Relaxed point defects in P6As (P2)

Each is one defect in a periodic cell, named by the atoms that it adds and removes. Nearby atoms may have rearranged, and its site needn't be the most stable one. Unless it was free, the lattice is the bulk crystal's, which may come from another functional.

One interstitial As atom (As13P72, charge +2, atomic moments summing to 0.5 μB), loosely relaxed in r2SCAN+rVV10:
85
Lattice="9.2675 -9.174 -0.0075 -9.2675 -9.174 0.0075 -8.602 0 -12.2102" pbc="T T T"
As -5.957 -2.471 -11.587
P -11.785 -12.701 -10.79
P -2.934 -12.402 -10.815
As -9.774 -10.201 -10.758
As -0.659 -10.026 -10.763
P -7.617 -16.858 -10.576
P -5.314 -14.618 -10.611
P -7.516 -7.902 -10.571
P -5.129 -5.899 -10.634
P -12.027 -10.572 -10.31
P -4.592 -3.821 -10.252
P -5 -12.509 -10.114
P -2.868 -10.333 -10.143
P -9.665 -7.985 -10.07
P -7.252 -5.778 -10.076
P -0.456 -7.858 -9.975
P -7.382 -14.77 -9.949
P -10.97 -4.427 -9.301
P -4.135 -15.815 -9.054
P -6.46 -18.06 -9.037
P -10.862 -13.73 -8.982
P 0.548 -11.237 -9.04
P -8.729 -11.314 -8.866
P -6.442 -8.998 -8.898
P -4.066 -6.799 -8.813
As -12.232 -10.632 -7.97
As -4.746 -3.261 -7.955
P -9.73 -8.279 -7.885
P -7.074 -5.694 -7.865
P -7.041 -14.847 -7.77
P -3.159 -14.296 -7.817
As -4.629 -12.444 -7.782
P -1.024 -12.139 -7.811
As -2.85 -10.64 -7.805
P -0.412 -8.275 -7.809
P 1.277 -9.689 -7.68
P -3.281 -5.088 -7.665
P -5.65 -16.547 -7.642
P -10.376 -12.07 -7.64
P -8.062 -9.687 -7.58
P -5.737 -7.407 -7.532
P -9.135 -6.241 -7.302
P 0.23 -6.286 -7.118
P -8.859 -6.116 -5.145
P 0.545 -6.237 -4.97
P -2.997 -16.377 -4.567
P -0.553 -9.616 -4.592
P -2.866 -7.298 -4.641
P -1.606 -14.672 -4.482
P 1.773 -12.011 -4.526
As -5.804 -10.464 -4.484
P -9.949 -9.489 -4.528
P -5.369 -5.024 -4.532
P -5.457 -14.082 -4.356
P -7.655 -11.958 -4.394
As 3.599 -10.521 -4.36
P -8.244 -8.087 -4.407
P -1.477 -5.612 -4.371
As -3.891 -3.181 -4.405
As -3.969 -12.247 -4.329
P 1.138 -8.235 -4.312
P 0.145 -11.224 -3.298
P -2.145 -8.871 -3.266
P -4.46 -6.593 -3.308
P -4.511 -15.64 -3.151
P -9.213 -11.036 -3.168
P -2.204 -17.878 -3.149
P 2.376 -13.559 -3.099
P -6.992 -13.436 -2.916
P -1.252 -14.578 -2.293
P -8.201 -7.612 -2.256
P -5.796 -10 -2.194
P -1.256 -5.631 -2.182
P 1.078 -7.903 -2.141
P -3.643 -3.354 -2.07
P -3.574 -12.328 -1.992
P 3.495 -10.358 -2.007
P -1.036 -16.657 -1.632
P -3.318 -14.48 -1.599
P -1.056 -7.746 -1.627
P -3.359 -5.481 -1.638
P 3.53 -12.461 -1.456
P -5.707 -12.07 -1.533
As 1.263 -10.108 -1.46
As -8.011 -9.775 -1.504

One interstitial P atom (As12P73, charge +1), loosely relaxed in r2SCAN+rVV10:
85
Lattice="9.2675 -9.174 -0.0075 -9.2675 -9.174 0.0075 -8.602 0 -12.2102" pbc="T T T"
P -5.871 -2.553 -11.662
P -11.755 -12.674 -10.851
P -2.922 -12.388 -10.784
As -9.708 -10.205 -10.752
As -0.627 -10.042 -10.746
P -5.11 -5.902 -10.667
P -7.573 -16.867 -10.563
P -5.29 -14.605 -10.585
P -7.493 -7.891 -10.564
P -11.971 -10.537 -10.413
P -4.619 -3.77 -10.438
P -4.989 -12.496 -10.086
P -2.841 -10.318 -10.12
P -9.637 -7.989 -10.066
P -7.228 -5.766 -10.099
P -0.42 -7.862 -9.984
P -7.365 -14.772 -9.947
P -10.96 -4.411 -9.265
P -6.428 -18.058 -9.007
P -4.125 -15.798 -9.016
P -10.882 -13.682 -9.021
P 0.566 -11.237 -9.003
P -6.422 -8.986 -8.889
P -8.709 -11.308 -8.841
P -4.06 -6.762 -8.847
As -12.251 -10.589 -8.085
As -4.788 -3.198 -8.131
P -9.71 -8.271 -7.882
P -7.053 -5.681 -7.883
P -7.04 -14.825 -7.766
P -3.154 -14.275 -7.784
As -4.625 -12.422 -7.754
P -1.017 -12.118 -7.777
As -2.843 -10.619 -7.78
P -0.399 -8.258 -7.816
P -10.407 -12.03 -7.667
P 1.288 -9.669 -7.661
P -3.332 -5.004 -7.731
P -5.653 -16.525 -7.615
P -8.039 -9.672 -7.564
P -5.709 -7.385 -7.541
P -9.109 -6.238 -7.297
P 0.227 -6.265 -7.123
P -8.845 -6.147 -5.135
P 0.55 -6.236 -4.976
P -0.546 -9.625 -4.601
P -2.862 -7.306 -4.649
P -2.978 -16.391 -4.548
P -1.586 -14.685 -4.471
P 1.779 -12.03 -4.534
P -9.927 -9.529 -4.497
P -5.364 -5.037 -4.533
As -5.823 -10.502 -4.431
As 3.607 -10.539 -4.383
P -8.226 -8.117 -4.399
P -1.474 -5.621 -4.375
As -3.881 -3.197 -4.414
P -5.458 -14.1 -4.33
As -3.978 -12.258 -4.285
P -7.665 -12.014 -4.34
P 1.14 -8.238 -4.322
P 0.152 -11.236 -3.309
P -2.143 -8.885 -3.278
P -4.457 -6.608 -3.311
P -2.179 -17.889 -3.131
P -4.49 -15.653 -3.134
P 2.385 -13.568 -3.096
P -9.195 -11.053 -3.107
P 2.314 -4.291 -2.855
P -1.238 -14.585 -2.281
P -8.17 -7.636 -2.253
P 1.082 -7.91 -2.151
P -1.251 -5.644 -2.186
P -5.781 -10.043 -2.143
P -3.632 -3.366 -2.079
P -3.596 -12.338 -1.952
P 3.509 -10.36 -2.031
P -1.001 -16.661 -1.624
P -3.302 -14.491 -1.582
P -1.053 -7.762 -1.637
P -3.355 -5.492 -1.643
P 3.543 -12.46 -1.463
As 1.279 -10.116 -1.477
P -5.728 -12.097 -1.417
As -7.991 -9.783 -1.447

One interstitial P atom (As12P73, charge +3), loosely relaxed in r2SCAN+rVV10:
85
Lattice="9.2675 -9.174 -0.0075 -9.2675 -9.174 0.0075 -8.602 0 -12.2102" pbc="T T T"
P -2.796 -12.578 -10.809
P -12.206 -12.511 -10.752
As -10.034 -10.16 -10.678
As -0.521 -10.183 -10.729
P -5.269 -5.712 -10.717
P -5.179 -14.789 -10.594
P -7.685 -7.833 -10.55
P -7.49 -17.02 -10.54
P -5.046 -3.582 -10.254
P -2.748 -10.491 -10.182
P -4.87 -12.674 -10.131
P -12.255 -10.434 -10.069
P -7.27 -14.908 -9.992
P -0.349 -7.988 -10.005
P -7.324 -5.751 -9.984
P -9.8 -7.964 -9.948
P -10.931 -13.707 -9.236
P -4.051 -6.919 -9.183
P -10.866 -4.54 -9.21
P -6.514 -9.138 -9.074
P -4.061 -15.938 -8.953
P -6.396 -18.162 -8.91
P -8.826 -11.367 -8.93
P 0.628 -11.327 -8.91
P -3.087 -5.457 -7.863
As -4.555 -3.65 -7.94
P -6.995 -14.883 -7.803
P -3.09 -14.384 -7.756
As -4.58 -12.538 -7.8
As -2.819 -10.725 -7.84
P -9.714 -8.381 -7.788
P -0.393 -8.309 -7.823
P -6.972 -6.089 -7.81
P -10.38 -12.242 -7.673
P -0.987 -12.207 -7.733
As -12.25 -10.755 -7.715
P -5.497 -7.726 -7.717
P -5.627 -16.594 -7.556
P -8.041 -9.808 -7.613
P 1.286 -9.72 -7.581
P 0.245 -6.291 -7.221
P -9.052 -6.373 -7.134
P -6.515 -4.202 -6.6
P 0.46 -6.092 -5.061
P -8.655 -6.219 -5.007
P -2.954 -7.112 -4.817
P -2.77 -16.406 -4.594
P -5.422 -4.513 -4.583
P -5.294 -14.165 -4.457
P -9.734 -9.565 -4.525
P -0.773 -9.452 -4.547
P -1.582 -5.419 -4.52
P -1.387 -14.695 -4.372
As -3.822 -12.315 -4.368
P -7.43 -11.989 -4.446
P 1.592 -11.637 -4.41
As -3.984 -2.661 -4.357
As -5.604 -10.5 -4.321
P -8.021 -8.194 -4.287
P 0.929 -8.081 -4.267
As 3.384 -10.085 -4.184
P -4.647 -6.381 -3.621
P -2.394 -8.642 -3.3
P -2.034 -17.955 -3.203
P -4.343 -15.708 -3.231
P -9.037 -11.161 -3.212
P -0.088 -11.019 -3.18
P 2.214 -13.285 -3.126
P -6.814 -13.528 -3.005
P -1.466 -5.405 -2.316
P -1.112 -14.698 -2.178
P -8.054 -7.807 -2.118
P 0.843 -7.679 -2.109
P -3.849 -3.141 -2.065
P -3.544 -12.448 -2.039
P -5.683 -10.289 -1.969
P -3.606 -5.32 -1.876
P 3.264 -10.118 -1.825
P -1.31 -7.5 -1.67
P -0.913 -16.804 -1.594
P -3.211 -14.564 -1.603
P -5.636 -12.392 -1.406
P 3.325 -12.262 -1.421
As -7.907 -10.01 -1.403
As 1 -9.865 -1.337

One interstitial P atom (As12P73, charge -1), relaxed in r2SCAN+rVV10:
85
Lattice="9.2675 -9.174 -0.0075 -9.2675 -9.174 0.0075 -8.602 0 -12.2102" pbc="T T T"
P -2.416 -10.638 -11.135
As -0.082 -10.282 -10.859
P -2.786 -12.806 -10.83
P -12.242 -12.376 -10.732
As -9.988 -9.998 -10.697
P -7.594 -16.885 -10.575
P -5.329 -14.597 -10.595
P -7.691 -7.656 -10.556
P -5.362 -5.41 -10.57
P -12.219 -10.276 -10.157
P -5.078 -3.278 -10.16
P -4.875 -12.474 -10.145
P -0.487 -8.089 -10.084
P -7.414 -14.777 -9.962
P -9.817 -7.789 -10.008
P -7.453 -5.555 -9.972
P -3.358 -9.527 -9.621
P -1.673 -13.592 -9.07
P -11.106 -13.507 -9.094
P -6.455 -18.058 -9.028
P -4.16 -15.78 -9.026
P -6.59 -8.859 -8.976
P 0.59 -11.335 -8.854
P -8.865 -11.15 -8.885
P -4.207 -6.507 -8.931
P -0.455 -8.372 -7.88
P -7.117 -14.836 -7.795
As -4.708 -12.439 -7.819
As -12.32 -10.468 -7.815
P -9.847 -8.12 -7.826
P -7.139 -5.599 -7.792
As -4.854 -3.08 -7.817
P -3.244 -14.29 -7.708
P -10.488 -11.961 -7.668
P -1.125 -12 -7.66
P -3.392 -4.928 -7.67
P -5.689 -16.529 -7.644
As -3.04 -10.564 -7.588
P 1.303 -9.677 -7.628
P -8.172 -9.528 -7.602
P -5.779 -7.31 -7.617
P 0.146 -6.341 -7.24
P -9.154 -6.151 -7.137
P 0.505 -6.294 -5.094
P -8.749 -6.228 -5.008
P -2.871 -7.373 -4.665
P -2.85 -16.525 -4.574
P -0.53 -9.687 -4.598
P -9.796 -9.64 -4.561
P -5.326 -14.271 -4.484
P -7.462 -12.075 -4.522
P 1.797 -12.076 -4.482
As -5.609 -10.609 -4.454
P -5.34 -5.06 -4.497
As -3.827 -12.442 -4.427
As 3.627 -10.581 -4.362
P 1.141 -8.271 -4.38
P -8.118 -8.225 -4.361
P -1.494 -5.679 -4.437
As -3.849 -3.227 -4.375
P -1.48 -14.821 -4.337
P 0.184 -11.258 -3.259
P -9.039 -11.225 -3.265
P -2.117 -8.923 -3.275
P -4.439 -6.654 -3.304
P -2.09 -18.083 -3.199
P -4.429 -15.819 -3.224
P -6.84 -13.583 -3.054
P 2.428 -13.597 -3.033
P -1.227 -5.665 -2.252
P -1.206 -14.834 -2.156
P -8.108 -7.875 -2.191
P 1.12 -7.904 -2.211
P -3.572 -12.56 -2.081
P -5.663 -10.346 -2.12
P 3.549 -10.369 -2.019
P -3.592 -3.411 -2.043
P -1.008 -7.765 -1.669
P -0.961 -16.943 -1.598
P -3.304 -14.675 -1.589
P -3.317 -5.548 -1.65
P -5.661 -12.426 -1.469
As -7.862 -10.065 -1.488
As 1.319 -10.087 -1.461
P 3.588 -12.463 -1.42

One interstitial P atom (As12P73, charge -3), loosely relaxed in r2SCAN+rVV10:
85
Lattice="9.2675 -9.174 -0.0075 -9.2675 -9.174 0.0075 -8.602 0 -12.2102" pbc="T T T"
P -3.09 -12.438 -10.864
As -0.815 -10.069 -10.799
P -5.497 -14.646 -10.682
P -12.048 -12.47 -10.716
As -9.852 -10.082 -10.654
P -7.823 -16.879 -10.615
P -7.485 -7.864 -10.585
P -5.088 -5.584 -10.623
P -3.062 -10.329 -10.298
P -5.19 -12.532 -10.203
P -7.213 -5.724 -10.157
P -4.889 -3.447 -10.166
P -12.079 -10.372 -10.11
P -7.557 -14.792 -9.99
P -9.608 -7.885 -9.957
P -0.661 -7.88 -10
P -1.927 -13.542 -9.289
P -4.3 -15.798 -9.115
P -10.938 -13.591 -9.071
P 2.596 -8.909 -9.091
P 0.279 -11.26 -9.024
P -6.409 -8.925 -8.915
P -4.054 -6.663 -8.885
P -8.74 -11.218 -8.828
As -3.174 -10.539 -7.957
P -7.003 -5.584 -7.99
As -4.917 -12.429 -7.878
P -7.2 -14.852 -7.82
P -3.424 -14.265 -7.823
P -1.377 -12.021 -7.798
As -12.216 -10.602 -7.774
P -0.617 -8.275 -7.826
P -9.618 -8.143 -7.758
As -4.716 -3.257 -7.81
P -5.824 -16.558 -7.718
P 1.057 -9.675 -7.698
P -10.354 -12.053 -7.611
P -5.699 -7.295 -7.579
P -3.209 -5.08 -7.636
P -7.988 -9.616 -7.543
P -9.04 -6.05 -7.341
P 0.094 -6.281 -7.118
P 1.121 -12.733 -5.927
P -8.574 -5.64 -5.213
P 0.551 -6.305 -5.013
P -2.696 -16.399 -4.82
P -5.289 -14.123 -4.645
P -1.438 -14.607 -4.527
As -3.918 -12.237 -4.466
P -9.807 -9.799 -4.546
P -8.146 -8.432 -4.468
P -2.784 -7.306 -4.535
P -7.62 -12.077 -4.446
As -5.886 -10.458 -4.374
P -0.413 -9.758 -4.442
P 1.298 -8.365 -4.38
P -1.431 -5.577 -4.392
P -5.264 -5.155 -4.406
As -3.817 -3.349 -4.372
As 3.542 -10.507 -4.294
P 1.838 -12.077 -4.09
P -4.338 -15.735 -3.501
P -2.139 -17.993 -3.377
P -1.971 -8.847 -3.167
P -6.818 -13.63 -3.129
P -9.217 -11.382 -3.118
P -4.34 -6.662 -3.119
P 0.156 -11.248 -2.917
P 2.539 -13.739 -2.762
P -1.166 -14.755 -2.346
P -8.162 -8.015 -2.345
P -3.611 -12.504 -2.167
P 1.302 -7.891 -2.21
P -1.111 -5.56 -2.206
P -3.504 -3.375 -2.073
P -5.868 -10.376 -2.021
P 3.575 -10.348 -1.983
P -1.006 -16.874 -1.792
P -3.275 -14.643 -1.797
P -0.816 -7.655 -1.64
P -5.699 -12.486 -1.509
P -3.191 -5.477 -1.546
P 3.659 -12.49 -1.364
As -8.085 -10.154 -1.388
As 1.373 -10.027 -1.286

One interstitial P atom (As12P73, charge +2, atomic moments summing to 0.5 μB), relaxed in r2SCAN+rVV10:
85
Lattice="9.2675 -9.174 -0.0075 -9.2675 -9.174 0.0075 -8.602 0 -12.2102" pbc="T T T"
P -2.797 -12.586 -10.792
As -9.829 -10.138 -10.842
P -12.213 -12.374 -10.675
As -0.509 -10.212 -10.731
P -5.186 -14.791 -10.577
P -7.551 -7.703 -10.551
P -5.24 -5.479 -10.57
P -7.479 -17.048 -10.538
P -2.736 -10.497 -10.176
P -4.877 -12.672 -10.133
P -12.016 -10.287 -10.078
P -7.283 -14.93 -10.004
P -9.656 -7.978 -9.998
P -0.344 -8.014 -10.022
P -5.027 -3.363 -10.037
P -7.294 -5.638 -9.872
P -10.952 -13.59 -9.201
P -10.886 -4.546 -9.173
P -8.591 -11.375 -9.128
P -6.341 -9.029 -9.127
P -4.005 -6.679 -9.065
P -6.392 -18.167 -8.892
P -4.078 -15.926 -8.918
P 0.616 -11.334 -8.887
P -9.589 -8.491 -7.85
P -7.034 -14.885 -7.813
As -4.604 -12.513 -7.8
P -10.153 -12.111 -7.781
As -2.826 -10.717 -7.833
As -11.8 -10.438 -7.759
P -0.408 -8.325 -7.84
P -3.128 -14.362 -7.726
P -1 -12.21 -7.707
P -7.845 -9.856 -7.741
P -5.425 -7.646 -7.679
P -6.986 -6.106 -7.72
P -3.126 -5.169 -7.74
As -4.545 -3.292 -7.724
P 1.279 -9.721 -7.57
P -5.657 -16.582 -7.54
P 0.202 -6.3 -7.246
P -9.069 -6.472 -7.124
P -6.524 -4.259 -6.634
P 0.418 -6.12 -5.083
P -8.735 -6.321 -4.988
P -2.971 -7.139 -4.855
P -2.857 -16.504 -4.555
P -5.505 -4.584 -4.632
P -9.801 -9.644 -4.507
P -0.809 -9.497 -4.533
P -1.615 -5.437 -4.536
As -4.063 -2.727 -4.457
P -1.466 -14.801 -4.378
P -5.335 -14.225 -4.428
P -7.467 -12.039 -4.434
P 1.446 -11.73 -4.436
As -3.859 -12.377 -4.344
As -5.637 -10.552 -4.301
As 3.281 -10.185 -4.328
P -8.092 -8.285 -4.281
P 0.89 -8.107 -4.296
P -4.689 -6.442 -3.669
P -2.427 -8.655 -3.314
P -2.093 -18.041 -3.165
P -4.409 -15.77 -3.187
P -9.079 -11.234 -3.196
P 2.148 -13.339 -3.144
P -0.124 -11.019 -3.117
P -6.854 -13.57 -2.989
P -1.515 -5.433 -2.333
P -1.166 -14.77 -2.191
P -3.883 -3.188 -2.156
P -8.106 -7.889 -2.117
P 0.829 -7.667 -2.148
P -3.588 -12.51 -2.013
P 3.277 -10.124 -1.978
P -5.726 -10.349 -1.949
P -3.661 -5.361 -1.925
P -1.326 -7.522 -1.688
P -0.96 -16.87 -1.583
P -3.253 -14.625 -1.575
P 3.304 -12.256 -1.502
P -5.679 -12.448 -1.376
As -7.951 -10.082 -1.383
As 1.058 -9.832 -1.356

One interstitial P atom (As12P73, charge -2, atomic moments summing to 0.4 μB), loosely relaxed in r2SCAN+rVV10:
85
Lattice="9.2675 -9.174 -0.0075 -9.2675 -9.174 0.0075 -8.602 0 -12.2102" pbc="T T T"
P -3.112 -12.412 -10.859
As -0.83 -10.051 -10.797
P -5.494 -14.636 -10.682
P -12.053 -12.474 -10.735
As -9.848 -10.084 -10.66
P -7.812 -16.881 -10.634
P -7.49 -7.867 -10.583
P -5.096 -5.585 -10.64
P -3.074 -10.316 -10.273
P -5.198 -12.519 -10.199
P -7.218 -5.727 -10.164
P -4.892 -3.449 -10.181
P -12.076 -10.381 -10.119
P -7.558 -14.795 -10.007
P -9.612 -7.889 -9.955
P -0.648 -7.869 -10.021
P -1.925 -13.541 -9.293
P -6.653 -18.088 -9.105
P -4.298 -15.797 -9.114
P -10.934 -13.594 -9.093
P 0.282 -11.247 -9.018
P -6.412 -8.927 -8.912
P -4.063 -6.667 -8.905
P -8.736 -11.217 -8.833
P -7.005 -5.586 -7.997
As -4.909 -12.422 -7.87
As -3.177 -10.551 -7.929
P -7.199 -14.865 -7.838
P -3.406 -14.262 -7.835
P -1.367 -12.032 -7.801
As -12.206 -10.607 -7.785
P -0.594 -8.27 -7.845
P -9.623 -8.149 -7.757
As -4.713 -3.263 -7.827
P -5.82 -16.569 -7.729
P 1.082 -9.674 -7.712
P -3.206 -5.08 -7.669
P -10.353 -12.063 -7.627
P -5.698 -7.295 -7.584
P -7.988 -9.619 -7.541
P -9.04 -6.057 -7.345
P 0.095 -6.3 -7.13
P 1.111 -12.732 -5.928
P -8.582 -5.654 -5.214
P 0.555 -6.329 -5.015
P -2.699 -16.4 -4.822
P -5.291 -14.128 -4.633
P -9.806 -9.794 -4.557
P -1.439 -14.61 -4.523
As -3.922 -12.242 -4.471
P -8.146 -8.424 -4.47
P -2.792 -7.344 -4.507
P -7.617 -12.085 -4.448
As -5.889 -10.461 -4.38
P -0.466 -9.751 -4.409
P -1.423 -5.632 -4.361
P -5.282 -5.141 -4.41
As -3.831 -3.307 -4.357
As 3.618 -10.556 -4.303
P 1.231 -8.337 -4.333
P 1.848 -12.083 -4.103
P -4.332 -15.736 -3.493
P -2.137 -17.997 -3.385
P -6.817 -13.628 -3.121
P -9.221 -11.381 -3.132
P -2.01 -8.868 -3.103
P -4.35 -6.643 -3.125
P 0.185 -11.23 -2.916
P 2.549 -13.732 -2.771
P -1.165 -14.758 -2.343
P -8.164 -8.013 -2.346
P -3.607 -12.501 -2.172
P 1.267 -7.863 -2.169
P -1.111 -5.574 -2.178
P -5.867 -10.377 -2.027
P 3.617 -10.326 -1.984
P -3.501 -3.353 -2.046
P -1.006 -16.878 -1.793
P -3.271 -14.638 -1.79
P -0.848 -7.666 -1.583
P -5.693 -12.482 -1.506
P -3.198 -5.463 -1.55
P 3.669 -12.458 -1.363
As -8.086 -10.159 -1.401
As 1.406 -10.009 -1.288
